Relaxed surfaces of Cs3Ta18W12Sb4Sn2 (C2/m)

Miller indices refer to the conventional cell with roughly a = 9.4 Å, b = 6.4 Å, c = 27.9 Å, beta = 94.9°. A slab's termination, or an adsorbate's site, needn't be the most stable one. Unless it was free, the lattice is the bulk crystal's, which may come from another functional.

A (001) slab (3 Cs, 4 Sb, 2 Sn, 18 Ta and 12 W atoms), relaxed in r2SCAN+rVV10 with the first 28 atoms held:
39
Lattice="5.665 0 0 2.082 5.2686 0 0 0 41.9775" pbc="T T F"
Sb 1.03 0.7 14.105
Ta 3.861 0.685 14.167
Ta 2.056 3.339 14.167
Ta 4.925 3.349 14.158
W 2.96 2.013 16.431
W 6.854 4.661 16.43
Ta 5.796 2.026 16.523
Ta 4.014 4.646 16.523
W 1.032 0.702 18.731
Ta 3.863 0.702 18.723
Ta 2.072 3.335 18.723
W 4.905 3.336 18.745
W 2.967 2.018 20.987
Ta 5.799 2.019 20.984
Ta 4.009 4.651 20.984
W 6.841 4.653 20.983
W 1.029 0.7 23.234
Ta 3.862 0.701 23.233
Ta 2.072 3.334 23.233
W 4.904 3.335 23.231
W 2.966 2.017 25.472
Ta 5.799 2.018 25.495
Ta 4.008 4.651 25.495
W 6.839 4.651 25.486
Ta 3.857 0.707 27.694
Ta 2.075 3.327 27.694
W 1.017 0.692 27.788
W 4.911 3.34 27.786
Cs 4.434 3.015 7.969
Cs 1.031 0.701 10.421
Sn 6.13 4.169 11.705
Sb 3.633 2.471 11.824
Ta 5.807 2.013 30.038
Ta 4.007 4.661 30.038
Ta 2.947 2.004 30.063
Sb 6.837 4.65 30.146
Sb 4.236 2.881 32.403
Sn 1.719 1.169 32.516
Cs 6.827 4.643 34.118

A (001) slab (6 Cs, 8 Sb, 4 Sn, 36 Ta and 24 W atoms), relaxed in r2SCAN+rVV10:
78
Lattice="5.665 0 0 1.5011 10.5371 0 0 0 44.2172" pbc="T T F"
Cs 2.423 2.228 8.115
Cs 4.726 4.759 10.246
Cs 2.436 9.631 10.212
Sn 4.058 1.107 11.671
Sb 1.535 2.787 11.798
Sn 1.996 6.33 11.753
Sb 5.14 8.087 11.842
Ta 2.836 1.921 14.143
Sb 4.585 4.565 14.077
Sb 2.549 9.845 14.073
Ta 5.638 1.93 14.157
Ta 1.748 4.557 14.182
Ta 3.568 7.211 14.19
Ta 6.425 7.192 14.166
Ta 5.383 9.864 14.168
W 4.767 0.613 16.431
W 0.877 3.252 16.434
W 2.687 5.875 16.43
W 4.463 8.527 16.432
Ta 1.931 0.623 16.518
Ta 3.712 3.241 16.52
Ta 5.511 5.883 16.521
Ta 1.638 8.521 16.519
W 2.821 1.933 18.744
Ta 5.655 1.934 18.722
Ta 1.781 4.568 18.722
W 4.614 4.566 18.729
Ta 3.573 7.202 18.721
W 6.405 7.202 18.743
W 2.533 9.837 18.73
Ta 5.364 9.835 18.721
Ta 1.926 0.617 20.984
W 4.759 0.615 20.983
Ta 3.717 3.25 20.984
W 0.884 3.252 20.986
W 2.678 5.884 20.983
Ta 5.51 5.886 20.983
Ta 1.635 8.518 20.983
W 4.467 8.52 20.985
W 2.823 1.933 23.232
Ta 5.655 1.935 23.235
Ta 1.78 4.567 23.234
W 4.612 4.569 23.235
Ta 3.573 7.203 23.233
W 6.406 7.201 23.231
W 2.531 9.838 23.234
Ta 5.364 9.835 23.233
Ta 1.926 0.618 25.496
W 4.757 0.616 25.488
W 0.885 3.251 25.474
Ta 3.717 3.25 25.497
W 2.676 5.887 25.488
Ta 5.509 5.885 25.495
Ta 1.635 8.519 25.495
W 4.469 8.519 25.473
Ta 5.652 1.932 27.698
Ta 1.779 4.57 27.697
Ta 3.578 7.212 27.697
Ta 5.359 9.83 27.699
W 2.827 1.926 27.785
W 4.603 4.578 27.788
W 6.413 7.201 27.783
W 2.523 9.84 27.786
Ta 1.907 0.589 30.049
Ta 3.722 3.242 30.028
Ta 5.542 5.896 30.036
Sb 4.741 0.608 30.145
Ta 0.865 3.261 30.051
Sb 2.704 5.888 30.14
Ta 1.652 8.523 30.06
Ta 4.454 8.532 30.075
Sb 2.15 2.366 32.376
Sb 5.755 7.666 32.419
Sn 5.294 4.123 32.464
Sn 3.232 9.346 32.547
Cs 4.854 0.822 34.005
Cs 2.564 5.694 33.971
Cs 4.867 8.224 36.102

A (20-1) slab (15 Cs, 20 Sb, 10 Sn, 90 Ta and 60 W atoms), relaxed in r2SCAN+rVV10 with the first 63 atoms held:
195
Lattice="6.3715 0 0 -3.1857 28.2412 0 0 0 42.1691" pbc="T T F"
Ta 1.592 3.28 17.432
Ta 4.779 3.28 17.432
Sb 0 12.545 17.425
W 0 1.065 17.81
W 3.186 1.061 17.812
Ta -1.594 27.075 18.193
Ta 1.594 27.075 18.193
Sn 0 19.997 18.517
Ta 1.604 10.396 18.602
Ta 4.767 10.396 18.602
W 0 24.817 18.594
W 3.186 24.814 18.57
Ta -1.581 22.582 18.95
Ta 1.581 22.582 18.95
W 0 8.163 18.982
W 3.186 8.161 18.958
Sn 3.186 12.981 19.035
Ta 1.592 5.903 19.359
Ta 4.78 5.903 19.359
W 0 3.672 19.742
W 3.186 3.675 19.739
Ta 1.592 1.457 20.12
Ta 4.779 1.457 20.12
Sb 3.186 20.433 20.127
Cs 0 14.473 20.275
W 0 27.478 20.502
W 3.186 27.491 20.498
Sb 0 10.85 20.891
Ta 3.186 10.793 20.874
Ta -1.601 25.302 20.873
Ta 1.601 25.302 20.873
Cs 3.186 16.884 21.085
Ta 1.601 8.465 21.296
Ta 4.77 8.465 21.296
Sb 0 22.917 21.278
Ta 3.186 22.975 21.295
W 0 6.289 21.668
W 3.186 6.276 21.671
Cs 0 19.294 21.895
Ta 1.594 4.069 22.049
Ta 4.778 4.069 22.049
Sb 3.186 13.335 22.042
W 0 1.851 22.43
W 3.186 1.854 22.428
Ta -1.592 27.864 22.81
Ta 1.592 27.864 22.81
Sn 3.186 20.787 23.134
Ta 1.581 11.185 23.219
Ta 4.79 11.185 23.219
W 0 25.604 23.187
W 3.186 25.606 23.212
W 0 8.95 23.575
W 3.186 8.953 23.599
Ta -1.604 23.372 23.567
Ta 1.604 23.372 23.567
Sn 0 13.77 23.652
Ta 1.594 6.692 23.976
Ta 4.778 6.692 23.976
W 0 4.465 24.357
W 3.186 4.461 24.359
Ta 1.594 2.246 24.737
Ta 4.778 2.246 24.737
Sb 0 21.222 24.744
Sb 0 9.726 7.499
Sn 3.186 10.731 8.819
Ta 1.615 8.309 9.315
Ta 4.757 8.309 9.315
W 0 6.262 9.842
W 3.186 6.286 9.885
Cs 0 12.461 10.134
Ta 1.597 4.189 10.295
Ta 4.775 4.189 10.295
W 0 2.071 10.726
W 3.186 2.07 10.691
Ta -1.601 28.177 11.069
Ta 1.601 28.177 11.069
W 0 26.047 11.439
W 3.186 26.04 11.415
Ta 3.186 9.088 11.498
Sb 0 9.192 11.535
Sb 0 21.611 11.678
Ta -1.59 23.954 11.747
Ta 1.59 23.954 11.747
Cs 3.186 15.303 11.848
Cs 0 18.171 11.763
Ta 3.186 21.651 11.928
Ta 1.591 6.828 12.115
Ta 4.781 6.828 12.115
W 0 4.69 12.537
Sb 3.186 11.696 12.457
W 3.186 4.669 12.557
Ta 1.594 2.497 12.947
Ta 4.778 2.497 12.947
W 0 0.301 13.317
W 3.186 0.303 13.314
Sn 3.186 19.272 13.411
Ta -1.593 26.336 13.692
Ta 1.593 26.336 13.692
Ta 1.608 9.642 13.876
Ta 4.764 9.642 13.876
W 0 24.074 13.986
W 3.186 24.078 14
Sn 0 12.182 14.147
Ta -1.636 21.787 14.177
Ta 1.636 21.787 14.177
W 0 7.414 14.339
W 3.186 7.414 14.375
Ta 1.589 5.153 14.815
Ta 4.783 5.153 14.815
W 0 2.907 15.195
W 3.186 2.907 15.199
Sb 0 19.627 15.2
Cs 3.186 13.55 15.537
Ta 1.593 0.676 15.577
Ta 4.778 0.676 15.577
W 0 26.698 15.943
W 3.186 26.677 15.945
Ta 0 10.054 16.18
Sb 3.186 10.083 16.214
Cs 0 16.068 16.169
Ta -1.58 24.477 16.28
Ta 1.58 24.477 16.28
Ta 0 22.126 16.611
Sb 3.186 22.107 16.588
Ta 1.581 7.728 16.681
Ta 4.79 7.728 16.681
Cs 3.186 18.597 17.026
W 0 5.516 17.073
W 3.186 5.534 17.074
W 3.186 0.01 25.096
Cs 3.186 15.171 25.143
W 3.186 28.234 25.095
Ta -1.581 26.039 25.488
Ta 1.581 26.039 25.488
Ta 0 11.641 25.558
Sb 3.186 11.66 25.581
Ta 1.58 9.291 25.889
Ta 4.792 9.291 25.889
Cs 0 17.699 26
Ta 0 23.713 25.989
Sb 3.186 23.684 25.955
W 0 7.069 26.226
W 3.186 7.09 26.224
Ta 1.592 4.85 26.593
Ta 4.779 4.85 26.593
Cs 3.186 20.218 26.632
W 0 2.619 26.97
W 3.186 2.619 26.974
Sb 0 14.14 26.969
Ta 1.597 0.373 27.354
Ta 4.775 0.373 27.354
W 0 26.353 27.831
W 3.186 26.353 27.794
Ta 1.636 11.98 27.992
Ta 4.736 11.98 27.992
Sn 0 21.585 28.022
W 0 9.693 28.183
W 3.186 9.689 28.169
Ta -1.608 24.125 28.294
Ta 1.608 24.125 28.294
Ta 1.593 7.431 28.478
Ta 4.779 7.431 28.478
Sn 3.186 14.495 28.759
W 0 5.223 28.855
W 3.186 5.225 28.852
Ta 1.592 3.029 29.222
Ta 4.78 3.029 29.222
W 3.186 0.835 29.632
W 0 0.857 29.612
Sb 3.186 22.071 29.712
Ta -1.591 26.939 30.054
Ta 1.591 26.939 30.054
Ta 3.186 12.116 30.241
Cs 3.186 18.464 30.321
Ta 1.59 9.813 30.422
Ta 4.782 9.813 30.422
Cs 0 15.596 30.406
Sb 0 12.156 30.492
Sb 0 24.576 30.634
W 0 7.72 30.73
Ta 3.186 24.679 30.671
W 3.186 7.727 30.754
Ta 1.601 5.59 31.1
Ta 4.77 5.59 31.1
W 3.186 3.455 31.443
W 0 3.456 31.478
Ta 1.589 1.337 31.874
Ta 4.782 1.337 31.874
Cs 0 21.306 32.035
W 0 27.505 32.327
W 3.186 27.481 32.284
Ta -1.615 25.458 32.854
Ta 1.615 25.458 32.854
Sn 3.186 23.036 33.35
Sb 0 24.042 34.67
